Relaxed point defects in CuHg2InS4 (Pmn21)

Each is one defect in a periodic cell, named by the atoms that it adds and removes. Nearby atoms may have rearranged, and its site needn't be the most stable one. Unless it was free, the lattice is the bulk crystal's, which may come from another functional.

One S vacancy (Cu6Hg12In6S23, charge +2), relaxed in r2SCAN:
47
Lattice="0 7.0589 -6.6476 8.0223 0 -6.6476 -8.0223 -7.0589 -6.6476" pbc="T T T"
In 0.005 -1.736 -16.868
Hg 2.447 2.692 -16.815
S -2.163 -2.27 -15.925
Hg -2.053 -2.382 -13.358
Hg 2.015 -2.335 -13.379
Hg 5.96 4.643 -13.439
In -4.005 1.108 -13.31
In 4.011 1.142 -13.295
Cu 0.013 -5.928 -13.243
Cu -0.007 1.136 -12.717
S -1.897 -4.829 -12.573
S -1.913 2.257 -12.594
S 1.895 2.272 -12.604
S -0.026 -1.053 -12.502
S -4.021 -1.142 -12.3
S 3.973 -1.117 -12.285
Hg -2.423 -4.352 -10.168
Hg -5.964 -4.881 -10.03
Cu -4.015 -1.076 -10.014
In -0.014 -1.1 -10.009
Cu 3.969 -1.132 -9.997
Hg -1.922 2.342 -9.978
Hg 6.016 2.275 -10.026
Hg 2.044 2.367 -10.02
Cu 3.994 5.885 -10.04
S -5.846 -2.299 -9.296
S 2.116 4.828 -9.293
S 2.082 -2.153 -9.176
S -2.145 -2.115 -9.18
S -4.045 1.026 -9.15
S 4.014 0.988 -9.162
S -3.883 -6.123 -9.15
S 0.042 1.141 -8.94
Hg 2.031 4.683 -6.758
Cu 0.012 1.14 -6.651
In 3.995 1.108 -6.687
Hg -2.007 -2.349 -6.574
Hg 1.971 -2.314 -6.572
S -6.12 -4.808 -5.936
S -1.882 2.243 -5.939
S 1.898 2.25 -5.933
S -0.022 6.024 -5.884
S -0.027 -0.954 -5.794
S 4.041 -1.138 -5.667
In -0.019 -1.118 -3.31
S -2.156 -2.243 -2.674
S 0.018 1.141 -2.25

One S vacancy (Cu6Hg12In6S23, charge -2), loosely relaxed in r2SCAN:
47
Lattice="0 7.0589 -6.6476 8.0223 0 -6.6476 -8.0223 -7.0589 -6.6476" pbc="T T T"
Hg 2.113 2.313 -16.788
In 0 -1.183 -16.687
S -2.112 -2.275 -15.972
S 0.019 1.156 -15.766
Cu -0.149 1.255 -13.507
Hg -1.427 -1.108 -13.41
Cu -0.049 -5.91 -13.264
In -4.13 1.132 -13.275
In 3.982 1.051 -13.296
Hg 6.012 4.633 -13.304
S -1.93 -4.699 -12.713
Hg 1.283 -1.878 -12.694
S 1.793 2.08 -12.571
S -1.957 2.269 -12.583
S 3.905 -1.214 -12.307
S -4.016 -1.124 -12.242
Hg -2.03 -4.724 -10.213
In 0.205 -1.335 -10.193
Cu 4.055 -1.207 -10.005
Hg -1.883 2.259 -9.976
Hg 2.03 2.271 -9.972
Cu 4.035 5.914 -9.978
Hg -5.966 -4.564 -9.938
Cu -4.093 -1.228 -9.945
Hg 6.091 2.373 -9.943
S -2.059 -2.242 -9.362
S -2.073 4.739 -9.267
S 2.141 4.75 -9.286
S 4.062 0.935 -9.158
S -4.014 -6.068 -9.138
S 2.264 -2.371 -9.105
S -3.963 0.951 -9.139
S -5.978 -2.191 -9.011
S 0.062 0.925 -8.992
Hg -2.117 -2.349 -6.805
Cu 0.021 1.051 -6.669
Hg 2.11 4.666 -6.674
Hg 1.977 -2.464 -6.59
In 4.062 1.118 -6.648
S -6.193 -4.71 -6.005
S -1.908 2.161 -5.951
S 1.89 2.192 -5.917
S 0.014 6.02 -5.884
S -0.047 -1.078 -5.815
S 3.998 -1.16 -5.641
In 0.022 -1.173 -3.332
S 0.055 1.074 -2.313

One S vacancy (Cu6Hg12In6S23, charge -1, atomic moments summing to 0.7 μB), relaxed in r2SCAN:
47
Lattice="0 7.0589 -6.6476 8.0223 0 -6.6476 -8.0223 -7.0589 -6.6476" pbc="T T T"
Hg 2.091 2.299 -16.755
In 0.013 -1.197 -16.708
S -2.098 -2.236 -15.897
S 0.003 1.102 -15.72
Cu -0.134 1.215 -13.481
Cu -0.043 -5.912 -13.266
Hg -1.447 -1.355 -13.309
In 3.99 1.068 -13.282
In -4.143 1.164 -13.272
Hg 6.03 4.638 -13.323
Hg 1.32 -1.82 -12.908
S -1.91 -4.701 -12.682
S 1.803 2.101 -12.565
S -1.944 2.223 -12.576
S 3.868 -1.218 -12.311
S -3.932 -1.124 -12.27
Hg -2.034 -4.768 -10.183
In 0.143 -1.284 -10.21
Hg -5.974 -4.591 -9.957
Cu -4.067 -1.209 -9.963
Cu 4.036 -1.194 -10.006
Hg -1.91 2.295 -9.97
Hg 2.019 2.288 -9.956
Cu 4.047 5.913 -9.985
Hg 6.071 2.384 -9.912
S -2.074 -2.261 -9.36
S 2.142 4.765 -9.29
S 2.204 -2.339 -9.172
S 4.053 0.946 -9.15
S -4.024 -6.072 -9.124
S -5.95 -2.195 -9.055
S -3.973 0.957 -9.129
S 0.038 0.958 -8.991
Hg -2.105 -2.363 -6.8
Cu 0.019 1.073 -6.661
Hg 2.141 4.657 -6.697
Hg 1.971 -2.441 -6.629
In 4.079 1.112 -6.64
S -6.204 -4.692 -5.974
S -1.898 2.174 -5.916
S 1.908 2.199 -5.918
S 0.051 6.018 -5.891
S -0.062 -1.066 -5.824
S 4.01 -1.176 -5.647
In 0.017 -1.157 -3.333
S -2.088 -2.296 -2.623
S 0.053 1.092 -2.305

One Hg vacancy (Cu6Hg11In6S24, charge -2), relaxed in r2SCAN:
47
Lattice="0 7.0589 -6.6476 8.0223 0 -6.6476 -8.0223 -7.0589 -6.6476" pbc="T T T"
In 0.016 -1.052 -16.592
S -2.111 -2.229 -15.907
S 0.228 1.18 -15.646
Cu 0.003 1.131 -13.383
In 3.978 1.113 -13.419
Hg 5.98 4.686 -13.365
Cu 0.071 -5.894 -13.276
Hg 1.979 -2.507 -13.252
Hg -1.998 -2.372 -13.301
In -4.073 1.175 -13.297
S -1.881 -4.826 -12.566
S -1.883 2.229 -12.59
S 1.903 2.28 -12.577
S 0.004 -0.982 -12.471
S -4.008 -1.116 -12.28
S 3.985 -1.104 -12.289
Hg -5.948 -4.689 -9.992
In 0.052 -1.124 -9.963
Cu 3.941 -1.137 -9.966
Hg -2.187 2.248 -9.983
Hg 2.012 2.333 -10.047
Hg 6.06 2.365 -10.014
Cu 4.003 5.928 -9.967
Hg -1.763 -4.723 -9.904
Cu -4.031 -1.077 -9.947
S 2.095 -2.329 -9.373
S -2.127 -2.215 -9.289
S -3.941 -6.042 -9.155
S -5.918 -2.25 -9.239
S -4.223 1.058 -9.202
S 2.102 4.82 -9.245
S 4.031 1.012 -9.133
S -0.029 1.173 -8.969
Hg 1.981 -2.346 -6.902
Hg -2.063 -2.379 -6.701
Cu 0.001 1.113 -6.658
Hg 1.995 4.735 -6.656
In 4.024 1.125 -6.637
S -1.921 2.23 -5.949
S 1.893 2.249 -5.94
S -6.116 -4.852 -5.791
S -0.01 -1.018 -5.834
S -0.047 6.061 -5.82
S 3.966 -1.146 -5.638
In -0.021 -1.145 -3.349
S -2.144 -2.245 -2.645
S 0.03 1.118 -2.319

One In vacancy (Cu6Hg12In5S24, charge -3), loosely relaxed in r2SCAN:
47
Lattice="0 7.0589 -6.6476 8.0223 0 -6.6476 -8.0223 -7.0589 -6.6476" pbc="T T T"
In -0.027 -1.119 -16.627
Hg 2.107 2.572 -16.594
S -2.133 -2.255 -15.895
S 0.034 1.151 -15.663
Hg 5.957 4.681 -13.373
Cu 0.014 -5.925 -13.284
In -3.995 1.132 -13.278
Cu 0.013 1.106 -13.332
In 3.985 1.103 -13.311
Hg -1.828 -2.302 -13.237
Hg 1.846 -2.25 -13.248
S -1.909 -4.824 -12.587
S -1.883 2.263 -12.574
S 1.91 2.295 -12.593
S -4.032 -1.146 -12.289
S -0.014 -0.92 -12.35
Hg -5.941 -4.71 -9.985
Cu -4.032 -1.167 -9.956
Cu 3.963 -1.17 -9.963
Hg 1.804 2.175 -9.998
Hg 6.033 2.346 -9.988
Cu 3.993 5.9 -9.963
Hg -1.946 -4.512 -9.925
Hg -1.815 2.209 -9.942
S -2.093 -2.138 -9.362
S 1.993 -2.104 -9.375
S -5.949 -2.252 -9.252
S 2.108 4.755 -9.295
S -4.037 0.99 -9.154
S 4.023 1 -9.15
S -3.957 -6.082 -9.133
S 0.009 0.924 -8.92
Hg -2.068 -2.37 -6.92
Hg 1.96 -2.322 -6.937
Cu 0.009 1.116 -6.679
In 4.019 1.113 -6.667
Hg 2.019 4.708 -6.734
S -6.108 -4.801 -5.947
S -1.898 2.231 -5.927
S 1.905 2.243 -5.916
S -0.031 -1.029 -5.812
S -0.031 6.034 -5.839
S -3.983 -1.141 -5.629
S 3.968 -1.14 -5.631
In -0.01 -1.176 -3.359
S -2.136 -2.277 -2.64
S 0.029 1.095 -2.319

One In vacancy (Cu6Hg12In5S24, charge -2, atomic moments summing to 0.8 μB), loosely relaxed in r2SCAN:
47
Lattice="0 7.0589 -6.6476 8.0223 0 -6.6476 -8.0223 -7.0589 -6.6476" pbc="T T T"
In -0.019 -1.123 -16.63
Hg 2.122 2.577 -16.604
S -2.129 -2.258 -15.899
S 0.039 1.156 -15.67
Hg 5.968 4.679 -13.371
Cu 0.007 -5.921 -13.279
In -4.002 1.132 -13.282
Cu 0.012 1.116 -13.348
In 3.983 1.093 -13.311
Hg -1.833 -2.296 -13.25
Hg 1.838 -2.258 -13.242
S -1.912 -4.812 -12.587
S -1.888 2.267 -12.581
S 1.903 2.287 -12.59
S -0.017 -0.903 -12.354
S -4.031 -1.145 -12.288
Hg -5.959 -4.718 -9.986
Cu 3.958 -1.173 -9.958
Hg 1.828 2.191 -9.997
Hg 6.03 2.343 -9.995
Cu 3.991 5.898 -9.96
Hg -1.958 -4.543 -9.935
Cu -4.027 -1.173 -9.945
Hg -1.82 2.221 -9.948
S -2.099 -2.157 -9.359
S 1.984 -2.101 -9.374
S 2.11 4.758 -9.287
S -5.938 -2.255 -9.248
S -4.035 0.989 -9.158
S -3.966 -6.086 -9.136
S 4.019 0.995 -9.143
S 0.009 0.947 -8.926
Hg -2.045 -2.351 -6.908
Hg 1.981 -2.314 -6.933
Cu 0.02 1.107 -6.689
In 4.02 1.109 -6.66
Hg 2.018 4.706 -6.726
S -6.118 -4.799 -5.949
S -1.903 2.225 -5.933
S 1.9 2.238 -5.918
S -0.025 -1.024 -5.805
S -0.029 6.041 -5.837
S -3.992 -1.153 -5.627
S 3.973 -1.151 -5.628
In -0.01 -1.171 -3.347
S -2.134 -2.281 -2.638
S 0.022 1.102 -2.313

One interstitial S atom (Cu6Hg12In6S25, charge -2), loosely relaxed in r2SCAN:
49
Lattice="0 7.0589 -6.6476 8.0223 0 -6.6476 -8.0223 -7.0589 -6.6476" pbc="T T T"
Hg 2.047 2.529 -16.775
In -0.006 -1.103 -16.659
S -2.146 -2.21 -15.94
S 0.038 1.156 -15.615
Hg -1.88 -2.431 -13.364
Cu 0.238 0.888 -13.402
In 3.953 1.409 -13.398
Hg 5.86 4.68 -13.369
Cu -0.258 -6.077 -13.323
In -3.935 0.934 -13.16
Hg 2.3 -2.847 -13.149
S 0.39 -1.368 -12.748
S 1.81 2.426 -12.633
S -1.937 -4.848 -12.443
S -4.008 -1.422 -12.305
S 3.992 -0.634 -12.191
S -1.506 0.922 -11.983
In -0.212 -0.799 -10.346
Hg -1.99 2.615 -10.225
Hg 1.965 2.37 -10.073
Hg 6.031 2.39 -10.068
Cu -4.078 -1.061 -9.987
Cu 3.972 5.932 -10.006
Hg -5.925 -4.627 -9.855
Cu 3.928 -0.956 -9.95
Hg -2.008 -4.621 -9.772
S -2.12 -2.1 -9.359
S 1.97 -2.075 -9.438
S -5.932 -2.184 -9.262
S 2.073 4.852 -9.259
S -4.015 1.117 -9.188
S -3.988 -6.108 -9.066
S 4.005 1.147 -9.056
S 0.039 1.217 -8.889
Hg 1.92 -2.247 -6.951
Hg -2.095 -1.763 -6.828
Hg 1.934 4.651 -6.678
Cu 0.03 1.131 -6.645
In 3.972 1.193 -6.576
S -3.475 -3.745 -6.072
S -1.853 2.307 -5.97
S -0.144 5.906 -5.856
S -6.308 -5.453 -5.804
S 0.016 -0.963 -5.777
S 1.854 2.226 -5.81
S 3.899 -1.118 -5.667
In -0.038 -1.088 -3.301
S -2.221 -2.139 -2.648
S -0.038 1.168 -2.29

One interstitial S atom (Cu6Hg12In6S25, charge -1, atomic moments summing to 0.8 μB), loosely relaxed in r2SCAN:
49
Lattice="0 7.0589 -6.6476 8.0223 0 -6.6476 -8.0223 -7.0589 -6.6476" pbc="T T T"
Hg 2.035 2.488 -16.771
In -0.002 -1.146 -16.601
S -2.162 -2.216 -15.926
S 0.042 1.151 -15.648
Hg -1.944 -2.41 -13.351
Cu 0.241 0.87 -13.429
In 3.948 1.376 -13.409
Cu -0.236 -6.066 -13.295
Hg 5.903 4.724 -13.349
In -3.952 0.96 -13.193
Hg 2.41 -2.713 -13.121
S 0.347 -1.34 -12.736
S 1.819 2.41 -12.651
S -1.976 -4.839 -12.483
S -4.064 -1.358 -12.289
S 4.02 -0.715 -12.227
S -1.488 0.919 -12.036
In -0.19 -0.832 -10.312
Hg 1.965 2.383 -10.097
Hg 6.012 2.386 -10.051
Hg -1.949 2.568 -10.131
Cu -4.101 -1.068 -9.972
Cu 3.933 -0.963 -9.966
Cu 3.965 5.943 -9.989
Hg -5.96 -4.656 -9.874
Hg -2.009 -4.65 -9.849
S -2.138 -2.124 -9.381
S 1.976 -2.089 -9.436
S 2.064 4.854 -9.271
S -5.913 -2.218 -9.201
S -4.019 1.103 -9.206
S -3.988 -6.085 -9.067
S 3.978 1.136 -9.081
S 0.023 1.224 -8.896
Hg 1.942 -2.24 -6.94
Hg -1.992 -1.93 -6.869
Hg 1.934 4.633 -6.712
Cu -0.009 1.163 -6.647
In 3.936 1.169 -6.598
S -1.892 2.319 -5.961
S -6.344 -5.19 -5.94
S -3.382 -3.796 -5.864
S 0.012 -0.942 -5.796
S 1.834 2.232 -5.819
S -0.086 5.953 -5.805
S 3.907 -1.123 -5.651
In -0.053 -1.094 -3.317
S -2.216 -2.136 -2.622
S -0.056 1.156 -2.297

One interstitial Cu atom (Cu7Hg12In6S24, charge +1), loosely relaxed in r2SCAN:
49
Lattice="0 7.0589 -6.6476 8.0223 0 -6.6476 -8.0223 -7.0589 -6.6476" pbc="T T T"
In -0.061 -1.121 -16.556
Hg 2.062 2.388 -16.618
S -2.176 -2.236 -15.871
S 0.047 1.147 -15.563
Hg 5.828 4.549 -13.423
Cu -0.018 -5.914 -13.275
Hg -2.032 -2.427 -13.333
Hg 1.945 -2.25 -13.329
Cu 0.03 1.121 -13.267
In 4.041 1.122 -13.27
In -3.811 1.266 -13.346
S 1.925 2.251 -12.59
S -1.886 -4.808 -12.53
Cu -6.099 -0.274 -12.456
S -1.759 2.348 -12.541
S -0.091 -0.996 -12.438
S 7.868 6.04 -12.402
S 3.987 -1.135 -12.252
S -4.003 -0.978 -12.252
Hg 2.049 2.315 -10.059
Hg -1.913 -4.649 -9.955
Cu 3.974 -1.108 -9.968
Hg -1.948 2.363 -9.974
Hg 6.049 2.372 -9.969
Cu 3.993 5.935 -9.956
Hg -5.972 -4.671 -9.874
Cu -4.032 -1.08 -9.949
In -0.02 -1.104 -9.947
S -2.155 -2.201 -9.255
S 2.1 4.824 -9.3
S -3.945 -6.044 -9.158
S -5.922 -2.207 -9.237
S 2.099 -2.216 -9.244
S -3.968 1.035 -9.106
S 4.034 1.011 -9.115
S 0.046 1.156 -8.925
Hg 1.93 4.386 -6.846
Hg -2.02 -2.285 -6.695
Hg 1.989 -2.344 -6.678
Cu 0.031 1.095 -6.639
In 4.05 1.095 -6.634
S -6.049 -4.85 -5.914
S -1.848 2.212 -5.889
S 0.002 -0.996 -5.793
S 1.916 2.157 -5.829
S 4.02 -1.153 -5.608
In -0.026 -1.099 -3.314
S -2.151 -2.212 -2.634
S 0.019 1.149 -2.272

One interstitial Hg atom (Cu6Hg13In6S24, charge +2), relaxed in r2SCAN:
49
Lattice="0 7.0589 -6.6476 8.0223 0 -6.6476 -8.0223 -7.0589 -6.6476" pbc="T T T"
In -0.089 -1.057 -16.611
Hg 2.01 2.516 -16.318
S -2.174 -2.212 -15.927
S -0.004 1.16 -15.516
Hg -2.169 -2.588 -13.454
Cu 0.065 -5.944 -13.287
In 4.17 1.393 -13.31
Hg 6.009 4.799 -13.311
In -3.92 1 -13.227
Cu 0.012 1.147 -13.224
S 1.936 2.3 -12.578
S -1.82 -4.879 -12.524
S -1.885 2.22 -12.474
Hg 2.039 -1.07 -12.391
S -0.296 -0.964 -12.324
S -3.955 -1.229 -12.21
Hg -1.992 -4.71 -9.975
Hg 2.041 2.407 -10.001
Hg 6.063 2.369 -10.018
Cu -4.032 -1.085 -9.905
Cu 3.988 -1.042 -9.915
Hg -1.991 2.425 -9.916
Cu 3.956 5.96 -9.926
In -0.163 -1.072 -9.792
S -5.958 -2.263 -9.503
S -2.23 -2.263 -9.188
S 2.063 -2.095 -9.197
S 2.078 4.853 -9.23
S -3.999 -6.045 -9.067
S -4.017 1.039 -9.119
S 4.042 1.085 -9.127
S 0.011 1.211 -8.93
Hg -6.113 -3.444 -7.482
Hg -1.898 -2.528 -6.708
Cu 0.017 1.12 -6.654
In 4.068 1.119 -6.659
Hg 1.99 4.772 -6.671
Hg 1.989 -2.251 -6.566
S 1.923 2.251 -6.058
S -1.744 2.388 -5.906
S -0.079 -0.97 -5.787
S -0.001 6.076 -5.787
S -6.057 -4.998 -5.718
S 4.011 -1.095 -5.573
S -3.666 -0.872 -5.56
Hg 2.001 1.998 -3.626
In -0.063 -1.149 -3.292
S -2.191 -2.207 -2.563
S 0.014 1.134 -2.284

One interstitial In atom (Cu6Hg12In7S24, charge +3), loosely relaxed in r2SCAN:
49
Lattice="0 7.0589 -6.6476 8.0223 0 -6.6476 -8.0223 -7.0589 -6.6476" pbc="T T T"
In -0.409 -1.451 -16.477
Hg 2.714 2.952 -16.156
S 0.152 0.923 -15.771
Cu 0.121 1.133 -13.464
Hg 5.797 4.563 -13.47
Hg 1.989 -2.064 -13.405
In -3.909 1.213 -13.447
Cu 0.073 -5.94 -13.289
Hg -1.977 -2.499 -13.243
In 4.104 1.12 -13.223
S -1.762 2.247 -12.745
S 1.957 2.246 -12.651
S -1.836 -4.896 -12.577
S -0.116 -0.956 -12.525
S -4.137 -1.052 -12.351
S -7.989 -1.049 -12.323
In -6.168 0.273 -11.013
Hg -1.71 2.425 -10.214
Hg -5.963 -4.815 -10.077
Hg 2.05 2.289 -10.07
Hg -1.864 -4.749 -10.033
Cu -4.174 -1.135 -10.015
In -0.188 -1.092 -10.044
Cu 3.97 -1.111 -10.006
Hg 6.082 2.208 -9.997
Cu 3.902 5.919 -9.967
S -6.078 -2.311 -9.27
S -2.259 -2.263 -9.328
S 2.023 4.789 -9.347
S -3.918 -6.066 -9.237
S 4.026 0.992 -9.153
S 1.992 -1.925 -9.12
S -3.889 1.027 -9.146
S 5.561 4.614 -9.134
S 0.018 1.127 -8.965
Hg 1.918 4.569 -6.859
Hg -2.003 -2.363 -6.762
Cu 0.035 1.129 -6.681
In 4.04 1.106 -6.683
Hg 1.974 -2.3 -6.429
S 1.921 2.212 -5.956
S -1.803 2.252 -5.911
S -5.993 -4.786 -5.848
S -0.078 -0.962 -5.83
S -3.994 -1.164 -5.627
S 4.075 -1.131 -5.609
In -0.076 -1.111 -3.344
S -2.189 -2.27 -2.681
S 0.072 1.109 -2.273

One interstitial In atom (Cu6Hg12In7S24, charge +1), relaxed in r2SCAN:
49
Lattice="0 7.0589 -6.6476 8.0223 0 -6.6476 -8.0223 -7.0589 -6.6476" pbc="T T T"
In -0.029 -1.194 -16.674
Hg 1.796 2.176 -16.475
S -2.146 -2.273 -15.942
S -0.159 1.044 -15.592
Hg -2.042 -2.365 -13.385
Hg 1.919 -2.398 -13.448
In -4.004 1.08 -13.379
Cu -0.043 -5.941 -13.342
Cu 0.037 1.077 -13.311
In 4.024 1.185 -13.302
Hg 6.012 4.709 -13.245
S -1.906 -4.814 -12.632
S -1.822 2.187 -12.646
S 1.888 2.27 -12.615
S -0.007 -1.041 -12.493
S -4.008 -1.133 -12.295
Hg -5.978 -4.698 -10.055
Hg -2.066 -4.662 -10.1
Hg 2.104 2.409 -10.078
In -0.019 -1.16 -10.02
Cu -4.026 -1.067 -9.991
Hg 6.076 2.337 -10.03
Cu 4.002 5.907 -9.982
Cu 4.01 -1.084 -9.933
Hg -1.722 2.332 -9.839
S -5.899 -2.229 -9.319
S -2.157 -2.226 -9.314
S 2.123 4.822 -9.258
S -4.003 -6.076 -9.196
S 2.058 -2.246 -9.205
S 4.037 1.023 -9.156
S -3.965 1.023 -9.118
S 0.152 1.068 -8.936
Hg -1.917 -2.402 -6.788
In 3.992 1.132 -6.673
Hg 2.001 4.708 -6.691
Hg 1.987 -2.304 -6.622
Cu 0.007 1.119 -6.639
S -6.182 -4.88 -6
S -1.873 2.261 -5.952
S 1.883 2.254 -5.962
S -0.043 -0.983 -5.809
S 0.005 6.071 -5.841
S -4.013 -1.106 -5.707
S 4 -1.111 -5.63
In -4.02 -3.518 -4.455
In 0.034 -1.091 -3.329
S -2.056 -2.19 -2.544
S 0.043 1.16 -2.334

One interstitial In atom (Cu6Hg12In7S24, charge +2, atomic moments summing to 0.8 μB), loosely relaxed in r2SCAN:
49
Lattice="0 7.0589 -6.6476 8.0223 0 -6.6476 -8.0223 -7.0589 -6.6476" pbc="T T T"
In -0.062 -1.184 -16.668
Hg 1.712 2.177 -16.28
S -2.16 -2.311 -15.972
S -0.272 1.038 -15.527
Hg 1.864 -2.286 -13.518
In -4.026 1.031 -13.455
Hg -2.068 -2.382 -13.425
Cu 0.044 -5.888 -13.313
In 4.015 1.194 -13.31
Cu -0.082 1.136 -13.237
Hg 6.056 4.697 -13.196
S -1.875 -4.812 -12.646
S 1.854 2.249 -12.613
S -1.98 2.278 -12.556
S -0.067 -1.015 -12.5
S -4.012 -1.14 -12.317
Hg -5.97 -4.671 -10.095
Hg -2.108 -4.633 -10.135
Hg 2.154 2.374 -10.071
In -0.034 -1.186 -10.046
Cu 3.982 -1.195 -10.007
Cu -4.03 -1.005 -10.028
Hg 6.103 2.289 -10.034
Cu 3.996 5.882 -10.007
Hg -1.602 2.414 -9.65
S -5.902 -2.192 -9.355
S -4.017 -6.093 -9.251
S -2.19 -2.202 -9.334
S 2.134 4.788 -9.264
S 2.041 -2.296 -9.216
S 4.063 0.931 -9.194
S -3.961 1.104 -9.174
S 0.212 1.008 -8.923
Hg -1.9 -2.323 -6.838
In 4.028 1.115 -6.705
Hg 1.993 4.693 -6.697
Hg 2.021 -2.328 -6.588
Cu 0.052 1.08 -6.623
S -1.847 2.227 -5.968
S 1.918 2.242 -5.986
S -6.061 -4.779 -5.912
S -0.018 -1.011 -5.792
S 0.035 6.111 -5.837
S -4.031 -1.126 -5.738
S 4.024 -1.121 -5.651
In -4.037 -3.609 -4.472
In 0.064 -1.088 -3.31
S -2.06 -2.19 -2.545
S 0.092 1.173 -2.301

S in place of one Cu atom (Cu5Hg12In6S25, charge +1), loosely relaxed in r2SCAN:
48
Lattice="0 7.0589 -6.6476 8.0223 0 -6.6476 -8.0223 -7.0589 -6.6476" pbc="T T T"
S 0.057 -0.736 -19.053
In 0.012 -1.097 -16.54
Hg 2.133 2.415 -16.419
S -2.124 -2.234 -15.929
S 0.045 1.167 -15.574
Hg 5.786 4.665 -13.576
Hg -2.009 -2.373 -13.372
Hg 2.003 -2.274 -13.411
In -3.906 1.045 -13.354
Cu 0.047 1.076 -13.298
In 4.076 1.133 -13.297
S -1.823 2.197 -12.621
S 1.928 2.237 -12.647
S 0.079 -5.763 -12.504
S -0.022 -1.041 -12.478
S -2.262 -4.726 -12.445
S -4.064 -1.171 -12.277
Hg -1.98 2.295 -10.071
Hg 2.023 2.298 -10.105
Hg -6.068 -4.794 -10.049
Cu -4.043 -1.179 -9.977
In -0.012 -1.149 -9.981
Cu 3.995 -1.101 -10.03
Hg 6.111 2.37 -10.015
Cu 4.009 5.892 -9.995
Hg -2.013 -4.703 -9.844
S 2.08 4.798 -9.396
S -5.918 -2.307 -9.295
S -2.14 -2.232 -9.276
S -4.032 -6.106 -9.168
S 2.133 -2.18 -9.242
S 4.036 1.021 -9.206
S -3.948 0.932 -9.131
S 0.019 1.13 -9.009
Hg 2.21 4.602 -6.906
In 3.845 1.101 -6.751
Hg -2.051 -2.427 -6.702
Hg 2.002 -2.347 -6.656
Cu -0.075 1.124 -6.724
S -1.869 2.338 -5.963
S 1.772 2.266 -5.985
S -0.042 -1 -5.94
S -5.76 -4.691 -5.75
S -4.001 -1.128 -5.657
S 4.041 -1.117 -5.646
In -0.027 -1.112 -3.47
S -2.136 -2.261 -2.763
S -0.013 1.068 -2.406

S in place of one Hg atom (Cu6Hg11In6S25, charge +1, atomic moments summing to 0.8 μB), loosely relaxed in r2SCAN:
48
Lattice="0 7.0589 -6.6476 8.0223 0 -6.6476 -8.0223 -7.0589 -6.6476" pbc="T T T"
In 0.062 -1.263 -16.705
S 2.07 1.806 -16.238
S -2.102 -2.213 -15.923
S 0.264 1.022 -15.562
Cu 0.076 -5.937 -13.302
Hg 1.952 -2.403 -13.318
Hg -2.008 -2.346 -13.349
In -4.056 1.145 -13.323
Cu 0.103 1.159 -13.292
Hg 5.934 4.653 -13.323
In 3.929 1.148 -13.13
S -1.873 2.229 -12.691
S -1.851 -4.815 -12.615
S -0.016 -0.97 -12.5
S 1.875 2.386 -12.538
S 3.965 -1.152 -12.27
S -4.014 -1.122 -12.298
Hg -1.801 2.548 -10.191
Hg -5.929 -4.838 -10.054
Hg -2.104 -4.527 -10.112
Cu -4.041 -1.225 -10.008
Cu 3.951 -1.063 -9.986
In 0.026 -1.038 -10.012
Hg 2.001 2.373 -9.965
Hg 6.083 2.384 -9.969
Cu 4 5.893 -9.993
S 2.082 -2.149 -9.351
S -5.896 -2.372 -9.278
S 2.109 4.846 -9.25
S -3.857 -6.094 -9.171
S -2.091 -2.164 -9.249
S 4.034 1.056 -9.151
S -4.247 0.814 -9.029
S -0.093 1.209 -8.931
Hg 1.985 -2.198 -6.885
Hg -2.028 -2.33 -6.664
In 4.019 1.13 -6.661
Hg 2.003 4.701 -6.687
Cu -0.032 1.131 -6.628
S -6.134 -4.811 -6.014
S 1.886 2.239 -5.96
S -1.924 2.234 -5.921
S -0.043 6.03 -5.865
S -0.03 -0.99 -5.808
S 3.98 -1.118 -5.639
In -0.024 -1.134 -3.329
S -2.188 -2.199 -2.615
S 0.04 1.122 -2.313

S in place of one In atom (Cu6Hg12In5S25, charge +1), relaxed in r2SCAN:
48
Lattice="0 7.0589 -6.6476 8.0223 0 -6.6476 -8.0223 -7.0589 -6.6476" pbc="T T T"
Hg 1.984 2.126 -16.848
In -0.069 -1.124 -16.619
S -2.172 -2.265 -15.911
S -0.024 1.189 -15.653
Cu -0.022 1.137 -13.375
Cu 0.015 -5.914 -13.303
Hg -1.966 -2.379 -13.279
Hg 1.892 -2.242 -13.332
In -4.002 1.101 -13.34
In 4.017 1.098 -13.27
Hg 6.023 4.685 -13.326
S -1.889 -4.829 -12.59
S -0.062 -0.932 -12.616
S -1.884 2.232 -12.59
S 1.888 2.257 -12.622
S -4.048 -1.133 -12.294
S 3.975 -1.148 -12.243
Hg -2 2.273 -10.065
Hg 2.202 2.387 -10.09
Hg 6.18 2.401 -10.064
Hg -5.971 -4.711 -10.002
Hg -2.055 -4.595 -10.02
Cu -4.111 -1.121 -9.971
Cu 4.052 -1.073 -9.953
Cu 3.973 5.877 -9.958
S 0.347 -1.014 -9.704
S -5.974 -2.249 -9.278
S -2.328 -2.248 -9.281
S -2.148 4.727 -9.253
S -4.005 -6.1 -9.167
S 2.08 -1.956 -9.18
S 2.062 4.778 -9.247
S -4.01 1.015 -9.124
S 4.118 1.048 -9.145
S 0.21 0.898 -8.9
Hg -2.15 -2.413 -6.835
Cu 0.044 1.023 -6.614
In 4.022 1.14 -6.648
Hg 1.977 4.702 -6.642
Hg 1.978 -2.312 -6.494
S -6.116 -4.76 -6.024
S -1.859 2.212 -6.001
S 1.891 2.228 -5.945
S -0.118 -1.08 -5.804
S -0.032 6.076 -5.822
S 4.023 -1.131 -5.622
In -0.049 -1.163 -3.325
S 0.029 1.091 -2.308
